Relaxed structures: F-43m TiNiSn(100) on P4/nmm ThOTe(001)

2 cells of TiNiSn(100) on 2 of ThOTe(001), with [001] along [110]; the film is strained by −0.9% and −0.9% in the plane and +0.7% along its normal. The learned potential PET-MAD placed the film on the substrate, for up to three pairs of terminations. DFT then relaxed up to 6 Å on each side of the interface, with the rest of the substrate held and the rest of the film rigid, and the same atoms of each slab alone.

The interface (16 Ni, 12 O, 16 Sn, 12 Te, 12 Th and 16 Ti atoms), relaxed in r2SCAN+rVV10:
84
Lattice="4.1307 4.1307 0 -4.1307 4.1307 0 0 0 60.48" pbc="T T F"
Te -2.068 4.131 7.467
Te 2.063 4.131 7.467
Th -0.004 2.065 9.018
Th -0.004 6.196 9.018
O 0 -0.001 10.259
O -2.066 2.066 10.26
O 2.065 2.066 10.26
O 0 4.13 10.259
Th -2.068 4.132 11.527
Th 2.063 4.132 11.527
Te 0 2.065 12.996
Te 0 6.196 12.996
Te -2.065 4.131 15.123
Te 2.065 4.131 15.123
Th 0 2.065 16.612
Th 0 6.196 16.612
O 0 0 17.892
O -2.065 2.065 17.892
O 2.065 2.065 17.892
O 0 4.131 17.892
Th -2.065 4.131 19.173
Th 2.065 4.131 19.173
Te 0 2.065 20.662
Te 0 6.196 20.662
Te -2.065 4.131 22.79
Te 2.065 4.131 22.79
Th 0.015 2.065 24.226
Th -0.017 6.196 24.226
O -0.002 4.13 25.529
O 4.129 4.13 25.529
O -2.066 2.065 25.571
O 2.065 2.065 25.563
Th -2.067 4.096 26.791
Th 2.063 4.165 26.791
Te 0.082 2.065 28.313
Te -0.087 6.196 28.313
Ni 2.062 6.194 29.619
Sn 2.062 4.039 30.986
Sn -2.069 4.219 30.986
Ti -0.046 2.063 31.118
Ti 0.039 6.194 31.118
Ni -0.004 4.128 32.546
Ni 4.127 4.128 32.546
Sn 0 2.063 34.032
Ti -2.069 4.119 34.006
Ti 2.061 4.137 34.006
Sn -0.009 6.194 34.032
Ni 2.061 2.063 35.497
Ni 2.061 6.193 35.497
Ti -0.004 2.063 36.981
Sn -2.069 4.128 36.981
Sn 2.061 4.128 36.981
Ti -0.004 6.193 36.981
Ni -0.004 4.128 38.464
Ni 4.127 4.128 38.464
Sn -0.004 2.063 39.948
Ti -2.069 4.128 39.948
Ti 2.061 4.128 39.948
Sn -0.004 6.193 39.948
Ni 2.061 2.063 41.431
Ni 2.061 6.193 41.431
Ti -0.004 2.063 42.915
Sn -2.069 4.128 42.915
Sn 2.061 4.128 42.915
Ti -0.004 6.193 42.915
Ni -0.004 4.128 44.398
Ni 4.127 4.128 44.398
Sn -0.004 2.063 45.882
Ti -2.069 4.128 45.882
Ti 2.061 4.128 45.882
Sn -0.004 6.193 45.882
Ni 2.061 2.063 47.365
Ni 2.061 6.193 47.365
Sn -2.071 4.129 48.811
Sn 2.06 4.126 48.811
Ti -0.005 2.062 48.873
Ti -0.004 6.193 48.872
Ni -0.006 4.128 50.327
Ni 4.125 4.128 50.327
Ti 2.06 3.991 51.668
Ti -2.07 4.269 51.669
Sn -0.198 2.065 51.936
Sn 0.182 6.194 51.936
Ni 2.057 2.063 53.044

The strained slab of F-43m TiNiSn(100) alone (16 Ni, 16 Sn and 16 Ti atoms), relaxed in r2SCAN+rVV10:
48
Lattice="4.1307 4.1307 0 -4.1307 4.1307 0 0 0 38.4" pbc="T T F"
Ni 2.059 6.19 7.567
Sn 2.059 3.952 8.715
Sn -2.072 4.297 8.715
Ti -0.125 2.059 8.925
Ti 0.112 6.19 8.925
Ni -0.006 4.124 10.323
Ni 4.125 4.124 10.323
Sn 0.002 2.058 11.812
Ti -2.071 4.111 11.767
Ti 2.059 4.136 11.767
Sn -0.014 6.189 11.812
Ni -2.071 6.189 13.267
Ni 2.059 6.189 13.267
Ti -0.006 2.058 14.751
Sn -2.071 4.124 14.751
Sn 2.059 4.124 14.751
Ti -0.006 6.189 14.751
Ni -0.006 4.124 16.234
Ni -0.006 8.254 16.234
Sn -0.006 2.058 17.718
Ti -2.071 4.124 17.718
Ti 2.059 4.124 17.718
Sn -0.006 6.189 17.718
Ni -2.071 6.189 19.201
Ni 2.059 6.189 19.201
Ti -0.006 2.058 20.685
Sn -2.071 4.124 20.685
Sn 2.059 4.124 20.685
Ti -0.006 6.189 20.685
Ni -0.006 4.124 22.168
Ni -0.006 8.254 22.168
Sn -0.006 2.058 23.652
Ti -2.071 4.124 23.652
Ti 2.059 4.124 23.652
Sn -0.006 6.189 23.652
Ni -2.071 6.189 25.135
Ni 2.059 6.189 25.135
Ti -0.007 2.058 26.643
Sn -2.073 4.125 26.581
Sn 2.058 4.122 26.581
Ti -0.006 6.189 26.642
Ni -0.008 4.123 28.097
Ni 4.123 4.123 28.098
Ti 2.058 3.986 29.438
Ti -2.073 4.265 29.439
Sn -0.2 2.061 29.706
Sn 0.179 6.189 29.706
Ni 2.055 2.058 30.814
